Relaxed point defects in K2Li2TiO4 (P21/c)

Each is one defect in a periodic cell, named by the atoms that it adds and removes. Nearby atoms may have rearranged, and its site needn't be the most stable one. Unless it was free, the lattice is the bulk crystal's, which may come from another functional.

Li in place of one Ti atom (K16Li17O32Ti7, charge -3), loosely relaxed in r2SCAN:
72
Lattice="5.638 -8.3264 -0.0359 5.638 8.3264 -0.0359 1.9325 0 10.8657" pbc="T T T"
Li 4.659 -0.123 0.741
Li 10.267 -0.112 0.727
Ti 1.847 -1.685 0.835
Ti 7.533 -1.719 0.798
K 6.446 -5.888 0.938
O 9.277 1.639 0.945
O 3.659 1.666 0.971
K 6.538 2.455 0.973
O 6.979 -3.39 1.242
O 0.866 -0.186 1.233
O 6.532 -0.215 1.167
O 6.806 5.042 1.348
O 3.464 -1.317 1.564
O 9.132 -1.346 1.598
K 4.095 4.241 1.846
K 4.241 -3.881 2.024
Li 8.316 0.446 2.128
Li 2.695 0.45 2.173
Li 6.788 -3.724 3.191
Li 6.84 4.69 3.274
K 5.388 -0.07 3.61
K 10.971 -0.033 3.569
O 5.993 -5.601 3.666
O 5.944 2.809 3.68
O 2.613 0.776 4.039
O 8.227 0.821 3.986
O 8.59 -4.437 4.143
O 5.74 -2.581 4.137
O 8.49 3.941 4.149
O 5.771 5.778 4.439
Ti 7.568 -5.929 4.506
Ti 7.534 2.439 4.504
K 8.246 -1.807 4.603
Li 4.806 4.036 4.612
Li 4.991 -4.169 4.782
K 3.293 -1.782 4.901
Li 8.42 -4.06 6.192
Li 8.51 4.206 6.16
O 7.433 -5.87 6.316
Li 5.687 -2.412 6.254
K 4.602 1.745 6.293
O 7.383 2.478 6.321
Ti 5.698 5.843 6.262
K 10.226 1.683 6.377
O 4.648 -4.113 6.618
O 4.731 4.335 6.628
O 10.739 -0.862 6.808
O 4.926 -0.661 6.776
O 7.433 -2.851 7.108
O 7.283 5.448 7.068
K 7.57 -0.177 7.163
Li 6.358 -4.428 7.32
K 2.202 -0.021 7.295
Li 6.457 3.64 7.533
Li 4.783 -0.438 8.568
Li 10.515 -0.434 8.65
K 9.046 -4.144 8.918
K 9.208 4.17 8.872
O 9.709 1.376 9.197
O 4.038 1.42 9.275
O 6.363 -4.997 9.527
K 6.534 -2.4 9.493
O 6.39 3.321 9.462
O 12.304 0.227 9.62
O 6.672 0.244 9.66
K 6.693 5.895 9.754
O 3.811 -1.583 9.879
O 9.603 -1.6 9.855
Li 8.553 0.125 10.022
Ti 5.672 1.736 10.012
Ti 11.314 1.742 9.987
Li 2.898 0.16 10.096

Li in place of one Ti atom (K16Li17O32Ti7, charge -2, atomic moments summing to 0.8 μB), loosely relaxed in r2SCAN:
72
Lattice="5.638 -8.3264 -0.0359 5.638 8.3264 -0.0359 1.9325 0 10.8657" pbc="T T T"
Li 4.648 -0.139 0.741
Li 10.273 -0.113 0.725
Ti 7.518 -1.713 0.79
K 6.483 -5.89 0.948
Ti 1.866 -1.696 0.854
O 9.288 1.657 0.928
O 3.658 1.651 0.969
K 6.53 2.455 0.967
O 0.879 -0.193 1.235
O 6.526 -0.21 1.17
O 6.921 -3.356 1.294
O 6.82 5.031 1.355
O 3.48 -1.34 1.617
O 9.12 -1.344 1.588
K 4.098 4.239 1.839
K 4.177 -3.996 1.95
Li 8.32 0.463 2.111
Li 2.691 0.449 2.177
Li 6.802 -3.733 3.208
Li 6.829 4.691 3.273
K 5.392 -0.02 3.593
K 10.988 -0.013 3.561
O 5.982 -5.569 3.69
O 5.953 2.803 3.699
O 8.227 0.83 3.984
O 8.582 -4.427 4.143
O 2.605 0.787 4.05
O 5.783 -2.569 4.224
O 8.51 3.955 4.155
O 5.761 5.782 4.44
Ti 7.565 -5.919 4.516
K 8.375 -1.777 4.539
Ti 7.549 2.447 4.515
Li 4.808 4.025 4.611
Li 4.943 -4.199 4.75
K 3.219 -1.76 4.813
Li 8.438 -4.058 6.159
Li 8.485 4.236 6.164
O 7.44 -5.842 6.326
Li 5.67 -2.376 6.28
O 7.4 2.485 6.332
Ti 5.681 5.848 6.263
K 4.613 1.735 6.352
K 10.236 1.704 6.401
O 4.655 -4.073 6.605
O 4.719 4.333 6.622
O 10.684 -0.864 6.792
O 4.878 -0.709 6.799
O 7.414 -2.832 7.04
O 7.272 5.469 7.063
K 7.63 -0.16 7.167
Li 6.374 -4.45 7.327
K 2.176 -0.021 7.298
Li 6.459 3.651 7.54
Li 4.796 -0.437 8.623
Li 10.507 -0.451 8.653
K 9.058 -4.184 8.904
K 9.202 4.167 8.883
O 9.713 1.366 9.186
O 4.048 1.401 9.258
O 6.365 -5.006 9.461
K 6.579 -2.41 9.52
O 6.377 3.317 9.46
O 6.666 0.231 9.643
O 12.303 0.216 9.616
O 9.561 -1.623 9.842
K 6.697 5.891 9.775
O 3.852 -1.601 9.898
Li 8.547 0.129 10.025
Ti 5.674 1.727 10.01
Ti 11.321 1.738 9.966
Li 2.904 0.144 10.103

Ti in place of one O atom (K16Li16O31Ti9, charge +2, atomic moments summing to 1.6 μB), loosely relaxed in r2SCAN:
72
Lattice="5.638 -8.3264 -0.0359 5.638 8.3264 -0.0359 1.9325 0 10.8657" pbc="T T T"
Li 10.299 -0.186 0.717
Li 4.57 -0.052 0.675
Ti 1.934 -1.76 0.83
Ti 7.617 -1.779 0.801
K 6.469 -5.852 0.901
O 9.198 1.485 0.859
O 3.667 1.628 0.959
K 6.478 2.329 0.953
O 1 -0.243 1.231
O 6.867 4.996 1.306
O 6.352 -0.406 1.488
O 3.665 -1.512 1.637
K 3.756 -4.466 1.732
O 9.15 -1.371 1.659
K 4.222 4.214 1.888
Li 8.34 0.43 2.202
Li 2.613 0.584 2.161
Ti 5.446 -1.848 2.383
Li 6.781 4.705 3.246
Li 6.955 -3.84 3.338
K 11.036 0.066 3.512
O 6.01 -5.508 3.73
O 6.027 2.935 3.684
K 5.207 0.554 3.955
O 2.579 0.819 4.04
O 8.276 0.921 4.023
O 8.579 -4.411 4.192
O 5.738 -2.466 4.209
O 8.574 4.044 4.161
K 8.674 -1.685 4.421
O 5.789 5.839 4.435
Li 4.776 -4.342 4.541
Ti 7.602 2.536 4.53
Ti 7.58 -5.907 4.578
K 2.813 -1.68 4.612
Li 4.833 4.054 4.648
Li 8.481 -4.03 6.138
Ti 5.688 -2.416 6.151
Li 8.457 4.346 6.163
O 7.471 2.596 6.344
Ti 5.678 5.897 6.258
O 7.49 -5.802 6.391
K 10.301 1.719 6.382
O 4.728 -3.902 6.527
O 4.705 4.385 6.615
O 5.016 -0.845 6.731
O 10.613 -0.842 6.749
K 4.651 1.797 6.695
O 7.278 -2.767 6.896
O 7.29 5.555 7.052
K 7.833 0.019 7.175
K 2.172 -0.027 7.329
Li 6.451 -4.654 7.503
Li 6.486 3.738 7.521
Li 10.516 -0.574 8.628
Li 4.897 -0.499 8.685
K 9.14 -4.246 8.895
K 9.16 4.037 8.897
O 9.711 1.245 9.087
O 4.062 1.316 9.23
O 6.306 -5.095 9.414
O 6.344 3.275 9.384
K 6.661 -2.486 9.633
O 12.325 0.116 9.607
O 6.661 0.196 9.634
K 6.743 5.813 9.816
O 3.95 -1.682 9.901
O 9.457 -1.691 9.859
Li 8.524 0.046 9.868
Ti 11.299 1.602 9.903
Ti 5.668 1.713 9.988
Li 2.933 0.083 10.102

Ti in place of one O atom (K16Li16O31Ti9, charge +4), loosely relaxed in r2SCAN:
72
Lattice="5.638 -8.3264 -0.0359 5.638 8.3264 -0.0359 1.9325 0 10.8657" pbc="T T T"
K 6.523 -5.88 0.728
Ti 7.914 -0.942 0.694
Li 4.606 -0.068 0.7
O 8.457 0.956 0.736
Ti 2.055 -1.844 0.822
Li 10.599 -0.414 0.787
K 6.256 2.481 0.782
O 3.638 1.581 0.963
O 1.148 -0.323 1.295
O 6.917 4.952 1.25
O 9.338 -1.642 1.42
O 3.875 -1.796 1.525
K 3.708 -4.781 1.772
O 6.375 -0.416 1.85
K 4.136 4.172 1.874
Li 2.567 0.669 2.211
Ti 5.461 -1.865 2.455
Li 7.72 0.844 2.529
Li 6.797 4.673 3.179
Li 6.953 -3.894 3.353
K 11.085 0.011 3.577
O 6.098 2.852 3.569
O 5.993 -5.496 3.683
O 2.525 0.807 4.076
O 8.557 -4.435 4.186
O 5.793 -2.452 4.189
K 5.107 0.584 4.166
O 8.353 0.98 4.19
O 8.588 4.065 4.195
K 8.724 -1.706 4.318
O 5.79 5.741 4.368
Ti 7.542 -5.918 4.594
Li 4.769 -4.341 4.555
Ti 7.59 2.593 4.604
Li 4.848 3.987 4.597
K 2.789 -1.682 4.661
Li 8.465 -4.027 6.151
Ti 5.713 -2.424 6.18
K 10.291 1.715 6.183
Li 8.448 4.385 6.223
Ti 5.673 5.862 6.184
O 7.428 -5.797 6.404
O 7.387 2.657 6.395
O 4.736 -3.89 6.549
O 10.559 -0.868 6.567
O 4.681 4.386 6.608
O 5.041 -0.849 6.724
K 4.573 1.834 6.777
O 7.262 -2.793 6.995
K 7.788 0.049 6.963
O 7.258 5.593 7.063
K 2.133 -0.012 7.376
Li 6.425 -4.666 7.512
Li 6.459 3.774 7.577
Li 10.449 -0.588 8.372
Li 4.948 -0.522 8.66
O 9.881 1.253 8.735
K 9.206 4.057 8.903
K 9.298 -4.023 8.951
O 4.063 1.328 9.25
Li 8.526 0.253 9.504
O 6.31 3.309 9.465
O 6.713 0.223 9.647
K 6.746 -2.489 9.712
O 12.447 0.178 9.803
K 6.816 5.835 9.784
O 6.225 -5.163 9.877
O 4.028 -1.694 9.905
O 9.519 -1.412 9.876
Ti 11.209 1.488 9.925
Ti 5.662 1.705 9.999
Li 3.059 0.043 10.136

Ti in place of one O atom (K16Li16O31Ti9, charge -2, atomic moments summing to 1.6 μB), loosely relaxed in r2SCAN:
72
Lattice="5.638 -8.3264 -0.0359 5.638 8.3264 -0.0359 1.9325 0 10.8657" pbc="T T T"
Ti 7.608 -1.854 0.731
Li 4.554 -0.114 0.684
Li 10.385 -0.139 0.687
O 9.285 1.559 0.814
K 6.543 2.406 0.813
K 6.541 -5.749 0.945
Ti 2.013 -1.784 0.858
O 3.757 1.701 1.002
O 6.41 -0.293 1.184
O 1.048 -0.097 1.181
O 6.983 4.935 1.398
O 9.206 -1.344 1.524
K 3.83 -4.499 1.933
K 4.249 4.302 1.949
O 3.561 -1.188 1.972
Li 8.286 0.376 2.032
Li 2.581 0.48 2.127
Ti 5.518 -1.893 2.344
Li 6.821 4.645 3.303
Li 6.835 -3.827 3.405
K 11.06 0.04 3.419
K 5.002 0.709 3.379
O 5.957 -5.56 3.841
O 6.017 2.922 3.759
O 8.495 1.04 3.856
O 2.51 0.816 4.103
O 8.567 -4.422 4.232
O 5.434 -2.641 4.185
K 8.577 -1.613 4.309
O 8.48 4.017 4.267
K 2.867 -1.689 4.547
O 5.746 5.812 4.45
Ti 7.551 -5.909 4.638
Li 4.729 -4.321 4.621
Ti 7.603 2.443 4.569
Li 4.81 4.035 4.669
Ti 5.692 -2.32 6.128
Li 8.491 -4.032 6.162
Li 8.514 4.295 6.176
Ti 5.682 5.852 6.271
O 7.522 -5.83 6.45
K 10.324 1.69 6.391
O 7.565 2.482 6.402
O 4.774 -3.963 6.512
K 4.774 1.646 6.57
O 4.736 4.318 6.631
O 10.648 -0.881 6.789
O 7.288 -2.787 6.896
O 4.873 -0.943 6.964
O 7.294 5.492 7.039
K 7.893 -0.099 7.344
Li 6.408 -4.597 7.406
K 2.248 -0.11 7.362
Li 6.55 3.661 7.526
Li 10.48 -0.56 8.678
Li 4.825 -0.484 8.816
K 9.058 -4.241 8.884
K 9.235 4.16 8.884
O 9.676 1.269 9.146
O 4.071 1.406 9.245
O 6.302 -5.103 9.272
O 6.541 3.228 9.37
O 12.299 0.131 9.545
K 6.617 -2.48 9.561
O 6.577 0.206 9.645
O 9.393 -1.66 9.74
O 3.739 -1.632 9.871
Ti 11.31 1.636 9.867
K 6.701 5.811 9.853
Ti 5.684 1.773 10.027
Li 8.492 0.023 10.086
Li 2.928 0.11 10.154

Ti in place of one O atom (K16Li16O31Ti9, charge -4, atomic moments summing to 1.4 μB), loosely relaxed in r2SCAN:
72
Lattice="5.638 -8.3264 -0.0359 5.638 8.3264 -0.0359 1.9325 0 10.8657" pbc="T T T"
Ti 7.607 -1.911 0.694
Li 10.375 -0.174 0.674
Li 4.557 -0.039 0.707
O 9.292 1.497 0.768
K 6.547 2.412 0.848
K 6.496 -5.737 0.905
Ti 2.065 -1.794 0.878
O 3.845 1.719 1.059
O 6.393 -0.333 1.202
O 1.044 -0.103 1.186
O 6.928 4.989 1.44
O 9.207 -1.366 1.536
O 3.534 -1.086 1.987
Li 8.28 0.323 1.981
K 4.242 4.293 1.983
K 3.765 -4.711 2.079
Li 2.597 0.547 2.133
Ti 5.405 -2 2.196
Li 6.82 4.641 3.338
Li 6.818 -3.77 3.404
K 11.057 0.032 3.412
K 5.069 0.617 3.426
O 6.005 2.938 3.685
O 8.544 1.087 3.758
O 5.938 -5.538 3.868
O 5.435 -2.562 4.142
O 2.501 0.852 4.095
O 8.555 -4.377 4.243
K 8.484 -1.567 4.275
O 8.397 4.074 4.302
O 5.74 5.84 4.462
Ti 7.55 -5.876 4.635
Li 4.686 -4.258 4.611
K 2.893 -1.666 4.561
Ti 7.562 2.369 4.595
Li 4.822 4.023 4.657
Ti 5.704 -2.278 6.138
Li 8.513 -3.988 6.151
Li 8.529 4.281 6.155
Ti 5.691 5.857 6.276
O 7.551 -5.817 6.445
K 10.329 1.711 6.411
O 4.789 -3.978 6.47
O 7.722 2.525 6.455
K 4.801 1.656 6.611
O 4.759 4.31 6.629
O 10.659 -0.876 6.795
O 7.307 -2.786 6.926
O 4.846 -0.912 6.99
O 7.307 5.514 7.043
Li 6.41 -4.564 7.347
K 2.267 -0.084 7.355
K 7.853 -0.033 7.398
Li 6.635 3.654 7.533
Li 10.435 -0.636 8.677
K 8.95 -4.291 8.831
K 9.285 4.166 8.835
Li 4.87 -0.414 8.852
O 9.671 1.189 9.138
O 6.263 -5.177 9.178
O 4.073 1.406 9.226
O 6.723 3.197 9.366
K 6.577 -2.489 9.545
O 12.306 0.067 9.529
O 9.293 -1.705 9.692
O 6.523 0.217 9.69
Ti 11.302 1.575 9.826
O 3.813 -1.645 9.894
K 6.734 5.759 9.926
Li 8.434 -0.026 10.098
Ti 5.675 1.894 10.081
Li 2.963 0.099 10.152

Ti in place of one O atom (K16Li16O31Ti9, charge +3, atomic moments summing to 0.9 μB), loosely relaxed in r2SCAN:
72
Lattice="5.638 -8.3264 -0.0359 5.638 8.3264 -0.0359 1.9325 0 10.8657" pbc="T T T"
Li 10.305 -0.213 0.717
Li 4.58 -0.061 0.68
Ti 1.948 -1.788 0.815
Ti 7.581 -1.627 0.817
K 6.43 -5.882 0.855
O 9.178 1.42 0.861
K 6.474 2.328 0.937
O 3.663 1.613 0.973
O 1.021 -0.272 1.234
O 6.862 4.986 1.292
O 3.74 -1.631 1.563
O 6.366 -0.404 1.556
K 3.712 -4.547 1.74
O 9.131 -1.422 1.652
K 4.239 4.2 1.881
Li 2.569 0.635 2.159
Li 8.36 0.462 2.274
Ti 5.389 -1.924 2.409
Li 6.793 4.723 3.251
Li 6.967 -3.849 3.353
K 11.066 0.068 3.531
O 6.023 -5.477 3.709
O 6.046 2.953 3.678
K 5.195 0.6 3.906
O 2.572 0.823 4.025
O 8.303 0.952 4.065
O 8.58 -4.398 4.169
O 5.793 -2.377 4.17
O 8.585 4.072 4.167
O 5.796 5.852 4.435
K 8.705 -1.665 4.476
Ti 7.59 -5.902 4.567
Li 4.76 -4.397 4.567
Ti 7.607 2.567 4.55
Li 4.843 4.065 4.641
K 2.805 -1.655 4.672
Li 8.486 -4.027 6.129
Ti 5.709 -2.408 6.145
Li 8.459 4.369 6.175
Ti 5.681 5.901 6.256
O 7.498 -5.791 6.377
K 10.304 1.707 6.379
O 7.485 2.625 6.361
O 4.747 -3.891 6.509
O 4.703 4.389 6.605
K 4.664 1.793 6.692
O 5.031 -0.859 6.751
O 10.591 -0.851 6.751
O 7.283 -2.761 6.91
K 7.814 0.054 7.141
O 7.288 5.567 7.062
K 2.164 -0.007 7.331
Li 6.46 -4.675 7.512
Li 6.473 3.746 7.525
Li 10.52 -0.577 8.614
Li 4.884 -0.497 8.694
K 9.135 -4.248 8.87
K 9.151 4.006 8.877
O 9.723 1.243 9.066
O 4.045 1.309 9.245
O 6.339 -5.12 9.443
O 6.295 3.28 9.396
K 6.636 -2.496 9.612
O 12.318 0.093 9.617
O 6.646 0.191 9.642
Li 8.496 0.074 9.778
K 6.777 5.801 9.778
O 3.935 -1.703 9.893
O 9.433 -1.655 9.899
Ti 11.298 1.582 9.908
Ti 5.648 1.707 10.002
Li 2.925 0.06 10.095

Ti in place of one O atom (K16Li16O31Ti9, charge +1, atomic moments summing to 0.9 μB), loosely relaxed in r2SCAN:
72
Lattice="5.638 -8.3264 -0.0359 5.638 8.3264 -0.0359 1.9325 0 10.8657" pbc="T T T"
Li 10.274 -0.191 0.718
Li 4.599 -0.059 0.69
Ti 1.931 -1.756 0.806
Ti 7.608 -1.817 0.765
K 6.466 -5.827 0.919
O 9.199 1.492 0.861
O 3.681 1.633 0.965
K 6.478 2.327 0.968
O 1.004 -0.23 1.224
O 6.858 4.997 1.3
O 3.656 -1.541 1.544
O 6.388 -0.355 1.485
K 3.742 -4.457 1.714
O 9.152 -1.384 1.655
K 4.209 4.208 1.908
Li 2.615 0.577 2.142
Li 8.277 0.368 2.155
Ti 5.482 -1.88 2.322
Li 6.781 4.699 3.237
Li 6.928 -3.828 3.358
K 11.01 0.07 3.486
O 6.03 2.927 3.702
O 6.003 -5.53 3.787
K 5.242 0.504 3.936
O 2.593 0.818 4.03
O 8.278 0.927 4.004
O 8.584 -4.419 4.21
O 8.583 4.044 4.157
O 5.774 -2.426 4.261
K 8.644 -1.691 4.385
O 5.795 5.843 4.429
Li 4.791 -4.312 4.549
Ti 7.612 2.534 4.531
Ti 7.591 -5.917 4.596
K 2.844 -1.678 4.576
Li 4.837 4.054 4.649
Li 8.486 -4.024 6.149
Ti 5.703 -2.414 6.156
Li 8.472 4.345 6.156
Ti 5.69 5.905 6.248
O 7.5 2.587 6.347
O 7.513 -5.816 6.412
K 10.315 1.724 6.384
O 4.729 -3.903 6.535
O 4.716 4.394 6.614
O 10.633 -0.835 6.748
K 4.671 1.797 6.692
O 5.034 -0.832 6.754
O 7.289 -2.778 6.93
O 7.3 5.551 7.039
K 7.857 0 7.224
K 2.198 -0.052 7.342
Li 6.46 -4.649 7.51
Li 6.501 3.737 7.508
Li 10.484 -0.568 8.635
Li 4.892 -0.492 8.702
K 9.121 -4.224 8.901
K 9.146 4.047 8.905
O 9.693 1.261 9.101
O 4.055 1.327 9.236
O 6.293 -5.098 9.403
O 6.361 3.259 9.355
O 12.306 0.115 9.6
O 6.644 0.205 9.638
K 6.653 -2.478 9.675
O 9.4 -1.656 9.803
K 6.692 5.805 9.834
O 3.89 -1.672 9.868
Li 8.525 0.046 9.94
Ti 11.286 1.606 9.91
Ti 5.662 1.719 10
Li 2.912 0.095 10.105

Ti in place of one O atom (K16Li16O31Ti9, charge +5, atomic moments summing to 0.7 μB), loosely relaxed in r2SCAN:
72
Lattice="5.638 -8.3264 -0.0359 5.638 8.3264 -0.0359 1.9325 0 10.8657" pbc="T T T"
Ti 7.989 -0.774 0.614
Li 4.606 -0.071 0.653
K 6.246 2.529 0.693
K 6.531 -5.909 0.767
Ti 2.037 -1.841 0.832
Li 10.632 -0.481 0.834
O 8.492 1.074 0.755
O 3.654 1.556 0.967
O 1.148 -0.324 1.315
O 6.908 4.963 1.266
O 9.26 -1.662 1.405
O 3.877 -1.78 1.574
K 3.678 -4.798 1.794
O 6.441 -0.527 1.782
K 4.17 4.166 1.916
Li 2.571 0.671 2.21
Ti 5.479 -1.945 2.408
Li 7.692 0.892 2.55
Li 6.807 4.666 3.197
Li 6.983 -3.865 3.537
O 6.118 2.818 3.547
K 11.112 0.023 3.617
O 6.025 -5.451 3.663
K 5.104 0.553 4.092
O 2.531 0.797 4.066
O 8.587 -4.441 4.215
O 5.784 -2.42 4.154
O 8.374 0.975 4.192
O 8.583 4.063 4.197
K 8.768 -1.69 4.358
O 5.795 5.728 4.39
Ti 7.558 -5.929 4.59
Li 4.743 -4.399 4.569
Ti 7.597 2.582 4.608
Li 4.876 3.969 4.624
K 2.782 -1.689 4.695
Li 8.491 -4.045 6.158
Ti 5.7 -2.421 6.179
K 10.289 1.706 6.212
Li 8.44 4.378 6.221
Ti 5.677 5.851 6.21
O 7.427 -5.82 6.392
O 7.388 2.651 6.395
O 4.743 -3.9 6.528
O 10.566 -0.873 6.59
O 4.695 4.368 6.625
O 5.023 -0.86 6.724
K 4.577 1.806 6.77
O 7.267 -2.793 6.943
K 7.761 0.035 6.922
O 7.265 5.584 7.076
K 2.106 -0.015 7.404
Li 6.437 -4.665 7.477
Li 6.453 3.753 7.581
Li 10.446 -0.566 8.39
Li 4.913 -0.505 8.657
O 9.888 1.302 8.769
K 9.285 -4.037 8.948
K 9.208 4.095 8.863
O 4.022 1.325 9.264
Li 8.469 0.296 9.416
O 6.287 3.298 9.469
K 6.729 -2.458 9.605
O 6.673 0.221 9.617
K 6.801 5.805 9.775
O 6.315 -5.131 9.865
O 4.023 -1.69 9.922
O 9.438 -1.37 9.879
O 12.375 0.131 9.86
Ti 11.248 1.548 9.907
Ti 5.632 1.699 9.995
Li 3.023 0.032 10.139

Ti in place of one O atom (K16Li16O31Ti9, charge -1, atomic moments summing to 3.8 μB), loosely relaxed in r2SCAN:
72
Lattice="5.638 -8.3264 -0.0359 5.638 8.3264 -0.0359 1.9325 0 10.8657" pbc="T T T"
Ti 7.639 -1.867 0.73
Li 4.603 -0.083 0.674
Li 10.315 -0.149 0.698
O 9.238 1.533 0.836
K 6.499 2.392 0.846
Ti 1.922 -1.702 0.878
K 6.507 -5.752 1.009
O 3.757 1.638 1.001
O 6.417 -0.33 1.187
O 0.969 -0.165 1.234
O 6.861 5.036 1.375
O 9.206 -1.363 1.582
O 3.563 -1.353 1.709
K 3.716 -4.438 1.775
Li 8.27 0.361 2.047
K 4.194 4.244 1.965
Li 2.649 0.523 2.141
Ti 5.542 -1.973 2.306
Li 6.769 4.674 3.283
Li 6.855 -3.839 3.438
K 10.984 0.054 3.489
K 5.19 0.523 3.579
O 5.981 2.917 3.736
O 5.976 -5.585 3.848
O 8.316 0.969 3.874
O 2.59 0.816 4.052
O 5.506 -2.548 4.183
O 8.502 4.023 4.172
O 8.546 -4.412 4.259
K 8.542 -1.667 4.31
O 5.764 5.828 4.442
Ti 7.581 2.493 4.526
Ti 7.576 -5.933 4.638
Li 4.748 -4.297 4.569
K 2.896 -1.696 4.573
Li 4.793 4.05 4.673
Li 8.513 4.299 6.139
Li 8.468 -4.01 6.195
Ti 5.715 -2.336 6.191
O 7.523 2.519 6.348
Ti 5.694 5.877 6.261
K 10.308 1.711 6.386
O 7.524 -5.856 6.452
O 4.757 -3.997 6.475
K 4.724 1.736 6.601
O 4.729 4.363 6.633
O 10.673 -0.849 6.763
O 4.93 -0.831 6.873
O 7.312 5.508 7.031
O 7.279 -2.825 7.052
K 2.248 -0.09 7.34
K 7.892 -0.068 7.304
Li 6.41 -4.606 7.455
Li 6.551 3.687 7.519
Li 10.495 -0.557 8.642
Li 4.91 -0.448 8.758
K 9.229 4.145 8.842
K 9.053 -4.24 8.893
O 9.696 1.251 9.122
O 4.085 1.389 9.246
O 6.25 -5.077 9.358
O 6.547 3.223 9.367
O 12.337 0.137 9.572
O 6.614 0.215 9.635
K 6.66 -2.471 9.667
O 9.453 -1.672 9.743
O 3.932 -1.632 9.938
Ti 11.301 1.624 9.887
K 6.661 5.795 9.856
Ti 5.696 1.766 10.025
Li 8.529 0.009 10.057
Li 2.937 0.15 10.127

Ti in place of one O atom (K16Li16O31Ti9, charge -3, atomic moments summing to 2.2 μB), loosely relaxed in r2SCAN:
72
Lattice="5.638 -8.3264 -0.0359 5.638 8.3264 -0.0359 1.9325 0 10.8657" pbc="T T T"
Li 4.585 -0.093 0.68
Li 10.352 -0.142 0.697
Ti 1.957 -1.811 0.807
Ti 7.538 -1.843 0.8
O 9.309 1.615 0.831
K 6.548 2.433 0.789
K 6.55 -5.792 0.98
O 3.765 1.658 1.013
O 1.046 -0.105 1.177
O 6.435 -0.187 1.282
O 6.952 4.921 1.402
O 9.172 -1.321 1.571
K 3.902 -4.377 1.936
O 3.64 -1.282 1.868
K 4.26 4.336 1.936
Li 2.588 0.429 2.093
Li 8.298 0.417 2.067
Ti 5.554 -1.655 2.547
K 4.848 0.946 3.291
Li 6.858 4.641 3.317
Li 6.839 -3.81 3.352
K 11.08 0.03 3.395
O 6.075 2.968 3.729
O 5.964 -5.56 3.794
O 8.666 1.098 3.87
O 2.409 0.767 4.064
O 8.601 -4.478 4.203
O 5.433 -2.751 4.187
K 8.638 -1.575 4.344
O 8.485 4.029 4.257
O 5.765 5.836 4.464
Ti 7.533 -5.931 4.609
Li 4.722 -4.388 4.63
K 2.902 -1.695 4.573
Ti 7.642 2.409 4.563
Li 4.847 4.032 4.652
Li 8.501 -4.053 6.124
Ti 5.696 -2.32 6.076
Li 8.527 4.283 6.151
Ti 5.688 5.842 6.282
O 7.493 -5.844 6.422
K 10.33 1.669 6.433
O 7.649 2.494 6.402
O 4.78 -3.969 6.505
K 4.833 1.577 6.554
O 4.754 4.289 6.613
O 7.301 -2.784 6.852
O 10.641 -0.918 6.858
O 4.821 -1.024 6.989
O 7.302 5.48 7.035
Li 6.409 -4.567 7.38
K 2.247 -0.109 7.387
K 7.863 -0.086 7.38
Li 6.584 3.631 7.502
Li 10.428 -0.576 8.739
K 8.995 -4.275 8.834
Li 4.834 -0.489 8.822
K 9.221 4.157 8.836
O 6.28 -5.1 9.245
O 9.67 1.257 9.179
O 4.064 1.362 9.171
O 6.63 3.178 9.329
K 6.611 -2.482 9.646
O 12.275 0.127 9.571
O 6.534 0.18 9.672
O 3.691 -1.665 9.833
O 9.289 -1.666 9.79
K 6.599 5.776 9.844
Ti 11.302 1.649 9.885
Ti 5.646 1.822 10.032
Li 8.458 0.034 10.118
Li 2.915 0.111 10.127

Ti in place of one O atom (K16Li16O31Ti9, charge -5, atomic moments summing to 1.9 μB), loosely relaxed in r2SCAN:
72
Lattice="5.638 -8.3264 -0.0359 5.638 8.3264 -0.0359 1.9325 0 10.8657" pbc="T T T"
Ti 7.586 -1.932 0.712
Li 10.384 -0.199 0.677
Li 4.593 -0.019 0.721
O 9.321 1.479 0.771
K 6.498 -5.73 0.928
Ti 2.092 -1.807 0.873
K 6.558 2.43 0.88
O 3.907 1.741 1.045
O 6.412 -0.34 1.221
O 1.072 -0.105 1.18
O 9.191 -1.37 1.535
O 6.901 5.015 1.454
O 3.556 -1.055 1.95
Li 8.29 0.316 1.971
K 4.226 4.301 2.039
K 3.75 -4.777 2.141
Li 2.66 0.593 2.093
Ti 5.357 -2.057 2.171
Li 6.81 -3.783 3.435
K 11.058 0.033 3.392
Li 6.762 4.674 3.361
K 5.198 0.549 3.451
O 8.505 1.116 3.734
O 5.997 2.934 3.69
O 5.94 -5.543 3.865
O 2.694 0.976 3.978
O 5.411 -2.548 4.126
O 8.495 -4.336 4.259
K 8.522 -1.563 4.301
O 8.363 4.132 4.315
O 5.56 5.817 4.382
K 2.842 -1.582 4.519
Ti 7.565 -5.899 4.65
Li 4.674 -4.257 4.617
Ti 7.556 2.406 4.614
Li 4.801 4.04 4.675
Li 8.566 -3.988 6.146
Ti 5.719 -2.288 6.142
Li 8.512 4.345 6.169
Ti 5.675 5.978 6.227
K 10.356 1.651 6.42
O 7.687 -5.787 6.474
O 4.801 -3.988 6.46
O 7.764 2.556 6.468
K 4.781 1.666 6.592
O 4.846 4.287 6.591
O 10.343 -0.969 6.845
O 7.308 -2.798 6.92
O 4.905 -0.92 7.026
O 7.279 5.552 7.105
Li 6.447 -4.594 7.317
K 2.342 -0.105 7.412
K 7.805 -0.001 7.396
Li 6.582 3.729 7.473
Li 10.359 -0.678 8.69
K 8.999 -4.288 8.776
K 9.26 4.124 8.792
Li 4.892 -0.42 8.874
O 6.26 -5.223 9.141
O 9.654 1.169 9.178
O 4.078 1.39 9.243
O 6.712 3.183 9.323
K 6.572 -2.525 9.525
O 12.295 0.034 9.536
O 9.244 -1.733 9.726
O 6.528 0.201 9.709
Ti 11.302 1.547 9.827
O 3.824 -1.664 9.896
K 6.738 5.732 9.9
Li 8.418 -0.044 10.111
Ti 5.687 1.893 10.073
Li 2.968 0.086 10.158
